Relaxed point defects in CaTa2O6 (P-31m)

Each is one defect in a periodic cell, named by the atoms that it adds and removes. Nearby atoms may have rearranged, and its site needn't be the most stable one. Unless it was free, the lattice is the bulk crystal's, which may come from another functional.

Ta in place of one O atom (Ca8O47Ta17, charge -2, atomic moments summing to 0.7 μB), loosely relaxed in r2SCAN:
72
Lattice="0 0 -9.9189 -5.2769 -9.1398 0 -10.5537 0 0" pbc="T T T"
Ta -13.231 -9.135 -9.908
Ca -0.658 -0.004 -9.774
O -11.683 -7.668 -8.704
O -6.401 -1.468 -8.697
O -11.331 -4.711 -8.555
O -6.056 -4.428 -8.561
O -6.341 -7.245 -8.5
O -8.965 -6.411 -8.524
O -3.668 -6.049 -8.463
O -8.941 -3.093 -8.46
O -3.684 -2.74 -8.517
O -11.615 -1.899 -8.499
O -2.975 -0.003 -8.51
Ta -10.715 -6.302 -7.552
Ta -13.408 -7.709 -7.518
Ta -5.29 -5.899 -7.459
Ta -10.565 -3.239 -7.452
Ta -5.438 -2.843 -7.544
Ta -8.13 -1.432 -7.529
Ta -7.898 -7.572 -7.286
Ta -2.623 -1.569 -7.289
O -9.674 -7.608 -6.423
O -4.47 -7.427 -6.439
O -12.25 -6.379 -6.412
O -9.961 -4.769 -6.403
O -4.689 -4.377 -6.398
O -6.968 -2.758 -6.405
O -9.734 -1.725 -6.427
O -4.395 -1.533 -6.421
O -7.178 -9.139 -6.266
O -7.008 -6.151 -6.305
O -1.725 -2.983 -6.299
O -7.422 0.001 -6.33
Ca -10.77 -9.138 -4.94
Ca -13.163 -4.718 -4.918
Ca -7.901 -4.422 -4.924
Ca -10.393 -0.003 -4.925
O -11.449 -7.32 -3.566
O -8.837 -6.157 -3.615
O -3.558 -2.989 -3.61
O -6.165 -1.811 -3.559
O -8.427 0 -3.574
O -3.392 -0.002 -3.636
O -6.172 -7.586 -3.49
O -14.132 -6.367 -3.465
O -5.904 -4.759 -3.497
O -11.177 -4.375 -3.499
O -8.847 -2.773 -3.458
O -11.449 -1.552 -3.488
Ta -7.939 -7.568 -2.626
Ta -2.667 -1.575 -2.625
Ta -10.596 -5.966 -2.49
Ta -5.324 -3.172 -2.488
Ta -13.06 -7.739 -2.313
Ta -5.139 -6.248 -2.344
Ta -10.415 -2.886 -2.345
Ta -7.785 -1.394 -2.312
O -11.711 -9.135 -1.525
O -7.572 -9.138 -1.399
O -9.503 -7.237 -1.424
O -6.894 -6.397 -1.385
O -12.174 -6.101 -1.397
O -6.897 -3.034 -1.391
O -1.615 -2.739 -1.382
O -4.226 -1.898 -1.422
O -4.538 -4.691 -1.344
O -9.816 -4.447 -1.348
O -14.762 -7.638 -1.157
O -9.488 -1.494 -1.157
Ca -9.896 -9.135 -0.15
Ca -7.935 -4.758 -0.01
Ca -2.654 -4.383 -0.01

Ta in place of one O atom (Ca8O47Ta17, charge -4, atomic moments summing to 0.8 μB), loosely relaxed in r2SCAN:
72
Lattice="0 0 -9.9189 -5.2769 -9.1398 0 -10.5537 0 0" pbc="T T T"
Ca -0.414 -0.02 -9.865
Ta -12.938 -9.064 -9.61
O -6.264 -1.401 -8.654
O -11.556 -7.684 -8.629
O -6.033 -4.426 -8.553
O -8.279 -9.139 -8.526
O -6.276 -7.288 -8.518
O -8.915 -6.367 -8.513
O -11.295 -4.71 -8.535
O -8.879 -3.048 -8.452
O -3.639 -2.771 -8.526
O -11.562 -1.863 -8.529
O -3.594 -6.066 -8.426
Ta -10.703 -6.287 -7.482
Ta -5.232 -5.929 -7.458
Ta -10.502 -3.199 -7.461
Ta -5.432 -2.846 -7.52
Ta -8.052 -1.359 -7.463
Ta -13.312 -7.722 -7.383
Ta -7.866 -7.558 -7.338
Ta -2.595 -1.576 -7.341
O -9.614 -7.586 -6.395
O -4.46 -7.375 -6.37
O -9.882 -4.72 -6.397
O -4.631 -4.388 -6.403
O -9.711 -1.73 -6.397
O -4.341 -1.555 -6.411
O -7.157 -9.138 -6.3
O -12.178 -6.288 -6.276
O -6.977 -6.154 -6.328
O -12.247 -2.971 -6.329
O -6.916 -2.81 -6.344
O -12.577 -9.136 -6.188
Ca -13.246 -4.667 -4.954
Ca -7.939 -4.454 -4.964
Ca -10.45 -0.005 -4.96
Ca -5.399 -0.022 -4.901
O -8.894 -6.23 -3.651
O -3.665 -2.916 -3.659
O -5.976 -4.646 -3.552
O -11.276 -4.543 -3.59
O -0.972 -1.643 -3.602
O -3.385 -0.001 -3.634
O -6.2 -7.531 -3.548
O -11.534 -7.445 -3.526
O -14.154 -6.343 -3.497
O -8.885 -2.827 -3.513
O -6.281 -1.711 -3.501
O -8.619 -0.005 -3.487
Ta -7.929 -7.568 -2.623
Ta -2.678 -1.601 -2.629
Ta -10.655 -6.074 -2.515
Ta -5.411 -3.071 -2.494
Ta -10.479 -3.012 -2.505
Ta -5.172 -6.143 -2.438
Ta -13.165 -7.793 -2.246
Ta -7.942 -1.368 -2.193
O -1.711 -2.877 -1.488
O -6.48 0 -1.496
O -9.512 -7.295 -1.435
O -6.944 -6.318 -1.44
O -12.199 -6.16 -1.366
O -4.568 -4.607 -1.402
O -9.855 -4.534 -1.435
O -4.258 -1.849 -1.434
O -2.201 -0.018 -1.424
O -6.955 -3.01 -1.348
O -9.759 -1.686 -1.286
O -4.322 -7.425 -1.194
Ca -4.592 -0.002 -0.169
Ca -7.969 -4.71 -0.007
Ca -2.664 -4.446 -0.007

Ta in place of one Ca atom (Ca7O48Ta17, charge +3), loosely relaxed in r2SCAN:
72
Lattice="0 0 -9.9189 -5.2769 -9.1398 0 -10.5537 0 0" pbc="T T T"
Ca -10.573 -9.138 -9.907
Ca -7.934 -4.575 -9.9
Ca -2.662 -4.567 -9.902
O -6.126 -7.701 -8.663
O -0.849 -1.439 -8.659
O -11.565 -7.442 -8.576
O -8.906 -6.28 -8.571
O -3.647 -6.28 -8.608
O -11.245 -4.558 -8.573
O -5.966 -4.581 -8.57
O -8.924 -2.859 -8.609
O -3.63 -2.859 -8.572
O -6.287 -1.695 -8.576
O -8.894 -0.001 -8.649
O -3.314 0 -8.611
Ta -13.226 -7.587 -7.503
Ta -7.956 -7.643 -7.495
Ta -10.578 -6.095 -7.523
Ta -5.256 -6.078 -7.489
Ta -10.536 -3.058 -7.493
Ta -5.299 -3.04 -7.522
Ta -7.95 -1.551 -7.502
Ta -2.677 -1.498 -7.498
O -6.938 -6.291 -6.51
O -1.662 -2.85 -6.508
O -7.278 0 -6.51
O -9.59 -7.473 -6.43
O -4.299 -7.418 -6.388
O -12.254 -6.259 -6.429
O -9.872 -4.553 -6.424
O -4.591 -4.584 -6.425
O -6.978 -2.88 -6.429
O -9.575 -1.723 -6.389
O -4.31 -1.667 -6.428
O -2.004 0.001 -6.39
Ca -7.938 -4.555 -4.961
Ca -2.654 -4.579 -4.96
Ca -5.299 -0.002 -4.964
Ca -0.019 -0.001 -4.963
O -11.558 -7.468 -3.476
O -6.285 -7.427 -3.512
O -8.891 -6.253 -3.475
O -11.273 -4.551 -3.466
O -5.999 -4.588 -3.475
O -3.616 -2.887 -3.474
O -6.282 -1.672 -3.471
O -1.008 -1.715 -3.51
O -8.593 -0.001 -3.511
O -3.652 -6.292 -3.386
O -8.93 -2.848 -3.386
O -3.305 -0.001 -3.385
Ta -13.177 -7.645 -2.417
Ta -7.929 -7.568 -2.424
Ta -10.579 -6.089 -2.358
Ta -5.338 -6.078 -2.417
Ta -10.611 -3.054 -2.404
Ta -5.304 -3.045 -2.356
Ta -2.652 -1.573 -2.425
Ta -7.909 -1.494 -2.41
O -12.548 -9.138 -1.298
O -9.579 -7.444 -1.331
O -12.242 -6.278 -1.326
O -6.948 -6.281 -1.3
O -9.899 -4.557 -1.324
O -4.627 -4.583 -1.327
O -6.968 -2.864 -1.324
O -1.675 -2.859 -1.297
O -4.304 -1.695 -1.332
O -4.473 -7.714 -1.231
O -9.744 -1.437 -1.236
O -1.665 0 -1.226
Ta -5.317 -9.128 -0.02

Ta in place of one Ca atom (Ca7O48Ta17, charge +2, atomic moments summing to 0.8 μB), loosely relaxed in r2SCAN:
72
Lattice="0 0 -9.9189 -5.2769 -9.1398 0 -10.5537 0 0" pbc="T T T"
Ca -10.572 -9.139 -9.909
Ca -7.934 -4.572 -9.906
Ca -2.661 -4.567 -9.908
O -14.162 -9.127 -8.621
O -6.135 -7.653 -8.613
O -11.564 -7.448 -8.56
O -8.905 -6.279 -8.561
O -3.639 -6.265 -8.582
O -11.255 -4.567 -8.557
O -5.975 -4.577 -8.556
O -8.928 -2.865 -8.593
O -3.635 -2.865 -8.558
O -6.293 -1.691 -8.566
O -0.893 -1.52 -8.61
O -3.319 -0.003 -8.596
Ta -13.228 -7.593 -7.491
Ta -7.95 -7.642 -7.49
Ta -10.575 -6.093 -7.499
Ta -5.27 -6.093 -7.484
Ta -10.558 -3.046 -7.488
Ta -5.3 -3.042 -7.5
Ta -7.955 -1.548 -7.499
Ta -2.672 -1.504 -7.485
O -6.949 -6.282 -6.483
O -1.676 -2.864 -6.47
O -7.275 -0.002 -6.491
O -9.588 -7.476 -6.418
O -4.301 -7.417 -6.373
O -12.25 -6.262 -6.413
O -9.872 -4.562 -6.417
O -4.601 -4.576 -6.413
O -6.987 -2.879 -6.42
O -9.583 -1.721 -6.381
O -4.322 -1.668 -6.415
O -2.006 -0.002 -6.376
Ca -7.935 -4.562 -4.955
Ca -2.655 -4.573 -4.955
Ca -5.302 0 -4.954
Ca -0.019 0 -4.956
O -13.864 -9.139 -3.525
O -11.55 -7.471 -3.482
O -6.284 -7.42 -3.526
O -8.882 -6.258 -3.484
O -11.265 -4.563 -3.486
O -5.997 -4.576 -3.485
O -3.617 -2.881 -3.489
O -6.28 -1.664 -3.48
O -1.009 -1.723 -3.53
O -8.59 -9.138 -3.404
O -3.64 -6.276 -3.43
O -8.914 -2.862 -3.417
Ta -13.2 -7.637 -2.417
Ta -7.921 -7.579 -2.418
Ta -10.577 -6.09 -2.392
Ta -5.316 -6.092 -2.421
Ta -10.592 -3.043 -2.414
Ta -5.298 -3.045 -2.39
Ta -2.642 -1.558 -2.423
Ta -7.918 -1.497 -2.411
O -12.551 -9.135 -1.306
O -4.427 -7.623 -1.29
O -9.574 -7.446 -1.338
O -12.238 -6.272 -1.341
O -6.942 -6.275 -1.312
O -9.891 -4.562 -1.341
O -4.616 -4.574 -1.344
O -6.964 -2.861 -1.335
O -1.675 -2.875 -1.322
O -4.301 -1.691 -1.342
O -9.731 -1.489 -1.291
O -1.683 -0.015 -1.274
Ta -5.313 -9.132 -0.004

One Ca vacancy (Ca15O96Ta32, charge -2), loosely relaxed in r2SCAN:
143
Lattice="-7.9153 4.5699 -9.9189 7.9153 -4.5699 -9.9189 -13.1921 -4.5699 0" pbc="T T T"
O -11.092 -4.571 -18.473
O -8.872 -2.868 -18.44
O -6.252 -1.687 -18.418
Ta -10.563 -3.069 -17.389
Ta -2.615 -1.529 -17.387
Ta -5.271 -3.038 -17.342
Ta -7.926 -1.528 -17.333
O -9.871 -4.572 -16.25
O -12.24 -2.92 -16.326
O -6.946 -2.887 -16.265
O -1.658 -2.874 -16.252
O -9.572 -1.701 -16.268
O -4.294 -1.705 -16.27
O 0.958 -1.654 -16.328
O -7.22 0.008 -16.269
O -1.909 0.003 -16.331
Ca -7.923 -4.588 -14.871
Ca -5.265 0.016 -14.885
Ca -0.003 -0.005 -14.896
O -8.906 -6.274 -13.483
O -11.252 -4.563 -13.479
O -5.946 -4.569 -13.486
O -0.691 -4.566 -13.482
O -14.156 -2.887 -13.479
O -8.893 -2.893 -13.486
O -3.606 -2.882 -13.481
O 1.653 -2.876 -13.489
O -16.811 -1.709 -13.481
O -11.528 -1.688 -13.485
O -6.25 -1.682 -13.492
O -0.975 -1.689 -13.475
O -8.589 -0.001 -13.489
O -3.316 -0.007 -13.489
O -6.252 1.695 -13.504
Ta -10.546 -6.096 -12.412
Ta -5.264 -6.11 -12.364
Ta -5.282 -3.056 -12.416
Ta -0.001 -3.051 -12.396
Ta 5.281 -3.068 -12.364
Ta -10.55 -3.046 -12.404
Ta -13.193 -1.52 -12.403
Ta -7.917 -1.514 -12.421
Ta -2.641 -1.527 -12.395
Ta -7.899 1.54 -12.372
Ta -2.644 1.527 -12.412
Ta -5.296 3.042 -12.361
O -6.971 -6.209 -11.35
O -9.605 1.641 -11.355
O -4.227 -7.322 -11.28
O -1.643 -6.248 -11.313
O -9.868 -4.568 -11.325
O 0.697 -4.57 -11.329
O -4.59 -4.547 -11.311
O -12.215 -2.879 -11.321
O -6.941 -2.883 -11.338
O -1.666 -2.887 -11.317
O 3.587 -2.873 -11.312
O -14.853 -1.691 -11.325
O -9.58 -1.686 -11.33
O -4.305 -1.682 -11.329
O 0.97 -1.686 -11.326
O -17.723 -0.001 -11.35
O -12.5 -0.001 -11.329
O -7.229 -0.024 -11.316
O -1.944 -0.003 -11.325
O -4.281 1.67 -11.311
O -6.866 2.749 -11.281
Ca -7.909 -4.564 -9.92
Ca -2.643 -4.578 -9.917
Ca 2.637 -4.579 -9.918
Ca -15.829 0.007 -9.919
Ca -10.549 0.007 -9.92
Ca -5.282 -0.006 -9.918
Ca 0.001 -0.001 -9.919
O -6.325 -7.32 -8.557
O -8.964 2.751 -8.557
O -8.911 -6.241 -8.527
O -3.586 -6.212 -8.483
O -11.247 -4.568 -8.512
O -0.692 -4.571 -8.508
O 4.531 -4.571 -8.488
O -5.962 -4.547 -8.521
O -14.161 -2.885 -8.512
O -8.887 -2.89 -8.508
O -3.611 -2.885 -8.507
O 1.661 -2.881 -8.512
O -16.779 -1.698 -8.524
O -11.526 -1.684 -8.52
O -6.251 -1.688 -8.499
O -0.976 -1.692 -8.517
O -13.888 -0.002 -8.509
O -8.602 -0.024 -8.525
O -3.323 -0.002 -8.512
O -6.22 1.637 -8.485
O -11.548 1.678 -8.525
Ta -7.895 -7.612 -7.481
Ta -5.292 -6.11 -7.464
Ta -18.473 -1.503 -7.469
Ta -7.928 1.539 -7.474
Ta -5.275 -3.056 -7.417
Ta 0.001 -3.051 -7.435
Ta -10.551 -3.044 -7.442
Ta -13.19 -1.519 -7.441
Ta -7.911 -1.516 -7.42
Ta -2.641 -1.525 -7.433
Ta 2.644 -1.53 -7.424
Ta -2.644 1.525 -7.426
O -12.217 -2.882 -6.362
O -1.663 -2.883 -6.352
O 3.62 -2.862 -6.356
O -9.585 -1.689 -6.355
O -4.298 -1.678 -6.351
O 0.964 -1.684 -6.358
O -12.5 -0.005 -6.355
O -7.246 -0.002 -6.35
O -1.939 -0.008 -6.358
O -4.285 1.703 -6.353
O -6.94 -6.266 -6.335
O -9.875 -4.565 -6.348
O -4.602 -4.569 -6.348
O -6.942 -2.889 -6.345
O -14.844 -1.695 -6.348
Ca -7.926 -4.587 -4.952
Ca -2.638 -4.571 -4.959
Ca -10.554 -0.001 -4.959
Ca -5.269 0.017 -4.966
Ca -13.189 -4.566 -4.941
O -5.972 -4.579 -3.568
O -8.898 -2.865 -3.568
O -3.62 -2.87 -3.57
O -11.534 -1.697 -3.584
O -6.246 -1.684 -3.573
O -3.32 0.002 -3.586
O -11.282 -4.573 -3.507
O -14.15 -2.917 -3.507
O -0.952 -1.651 -3.512
Ta -5.267 -3.043 -2.503
Ta -7.92 -1.533 -2.496
Ta -2.629 -1.504 -2.451
Ta -10.576 -3.041 -2.449
O -6.94 -2.884 -1.419
O -4.32 -1.703 -1.397
O -2.1 -0.001 -1.364

One interstitial O atom (Ca16O97Ta32, charge -2), loosely relaxed in r2SCAN:
145
Lattice="-7.9153 4.5699 -9.9189 7.9153 -4.5699 -9.9189 -13.1921 -4.5699 0" pbc="T T T"
O -6.201 -1.655 -18.382
O -11.496 -4.743 -18.338
O -8.619 -3.018 -18.34
Ta -10.558 -3.049 -17.896
Ta -5.257 -3 -17.347
Ta -7.935 -1.539 -17.26
Ta -2.598 -1.527 -17.29
O -9.832 -4.505 -16.463
O -12.175 -2.949 -16.452
O -9.649 -1.704 -16.452
O -1.907 0.022 -16.281
O -1.654 -2.895 -16.25
O -6.865 -2.821 -16.183
O 1.006 -1.79 -16.189
O -4.259 -1.671 -16.237
O -7.247 0.03 -16.229
Ca -13.122 -4.556 -14.924
Ca -7.975 -4.53 -14.93
Ca -10.534 -0.066 -14.922
Ca -5.288 0.007 -14.879
O -0.587 -4.546 -13.571
O -16.822 -1.784 -13.58
O -8.909 -6.23 -13.502
O -11.216 -4.539 -13.488
O -5.98 -4.538 -13.535
O -14.151 -2.91 -13.503
O -3.61 -2.929 -13.481
O -8.898 -2.846 -13.487
O 1.694 -2.841 -13.493
O -11.537 -1.692 -13.492
O -6.244 -1.664 -13.456
O -0.956 -1.691 -13.512
O -8.613 0.011 -13.466
O -3.319 -0.046 -13.526
O -6.289 1.691 -13.528
Ta -5.257 -6.101 -12.526
Ta -2.612 -1.556 -12.463
Ta -18.467 -1.5 -12.498
Ta -7.912 -7.584 -12.416
Ta -10.545 -6.069 -12.402
Ta -5.28 -3.063 -12.384
Ta 0.043 -3.063 -12.406
Ta -10.551 -3.026 -12.372
Ta -13.216 -1.543 -12.441
Ta -7.907 -1.507 -12.406
Ta -7.911 1.541 -12.37
Ta -2.67 1.482 -12.423
O -4.573 -7.583 -11.436
O -6.971 -6.246 -11.377
O -1.641 -5.955 -11.417
O 0.75 -4.548 -11.368
O -17.523 -0.167 -11.422
O -1.952 -0.032 -11.354
O -4.303 1.628 -11.379
O -4.653 -4.59 -11.324
O -9.848 -4.544 -11.315
O -12.22 -2.88 -11.323
O -6.954 -2.879 -11.321
O -1.631 -2.883 -11.349
O 3.607 -2.869 -11.337
O -14.861 -1.742 -11.345
O -9.583 -1.661 -11.315
O -4.277 -1.717 -11.332
O 0.974 -1.654 -11.339
O -12.521 -0.021 -11.322
O -7.226 0.007 -11.308
O -9.577 1.719 -11.321
O -6.902 2.854 -11.317
O -2.646 -7.618 -9.92
Ca -7.86 -4.597 -9.919
Ca 2.644 -4.595 -9.919
Ca -2.655 -4.459 -9.916
Ca -15.731 -0.061 -9.919
Ca -10.57 0.035 -9.916
Ca -5.249 0.008 -9.921
Ca -0.036 -0.001 -9.923
O -6.265 -7.383 -8.518
O -8.899 -6.243 -8.519
O -11.267 -4.579 -8.524
O -0.645 -4.589 -8.521
O 4.626 -4.574 -8.51
O -5.989 -4.546 -8.462
O -14.157 -2.856 -8.515
O -8.902 -2.909 -8.524
O -3.637 -2.858 -8.48
O 1.657 -2.885 -8.528
O -16.833 -1.736 -8.527
O -11.53 -1.685 -8.516
O -6.264 -1.687 -8.502
O -1 -1.705 -8.517
O -13.835 0.03 -8.499
O -8.635 -0.016 -8.502
O -3.313 -0.006 -8.506
O -6.238 1.625 -8.474
O -11.502 1.708 -8.489
O -8.873 2.856 -8.49
O -3.633 -5.959 -8.404
Ta -7.904 -7.601 -7.465
Ta -10.566 -3.059 -7.468
Ta -0.016 -3.062 -7.463
Ta -15.825 -3.039 -7.452
Ta -5.303 -3.063 -7.416
Ta -13.183 -1.494 -7.397
Ta -7.93 -1.538 -7.437
Ta -2.65 -1.515 -7.376
Ta 2.625 -1.539 -7.432
Ta -7.879 1.499 -7.442
Ta -5.262 -6.103 -7.315
Ta -18.457 -1.505 -7.35
O -1.673 -2.9 -6.354
O 3.597 -2.9 -6.386
O -9.591 -1.725 -6.352
O 0.961 -1.685 -6.371
O -14.866 -1.648 -6.378
O -1.915 0.008 -6.355
O -6.975 -6.26 -6.307
O -9.901 -4.579 -6.35
O -12.216 -2.871 -6.347
O -6.974 -2.878 -6.336
O -4.309 -1.664 -6.331
O -12.47 0.002 -6.339
O -7.247 -0.043 -6.348
O -4.256 1.684 -6.31
O -4.659 -4.536 -6.249
Ca -5.304 0.016 -4.96
Ca -13.125 -4.553 -4.917
Ca -7.979 -4.535 -4.909
Ca -10.531 -0.065 -4.917
O -14.232 -2.835 -3.67
O -3.602 -2.916 -3.561
O -6.226 -1.726 -3.608
O -0.964 -1.67 -3.564
O -3.353 -0.006 -3.588
O -6.004 -4.58 -3.542
O -11.265 -4.501 -3.385
O -8.93 -2.942 -3.375
O -11.447 -1.69 -3.389
Ta -7.927 -1.539 -2.569
Ta -5.283 -3.052 -2.46
Ta -2.653 -1.516 -2.549
Ta -10.553 -3.045 -1.944
O -6.915 -2.834 -1.39
O -4.291 -1.696 -1.413
O -1.982 0.011 -1.441
Ca -0.105 -0.041 -0.005
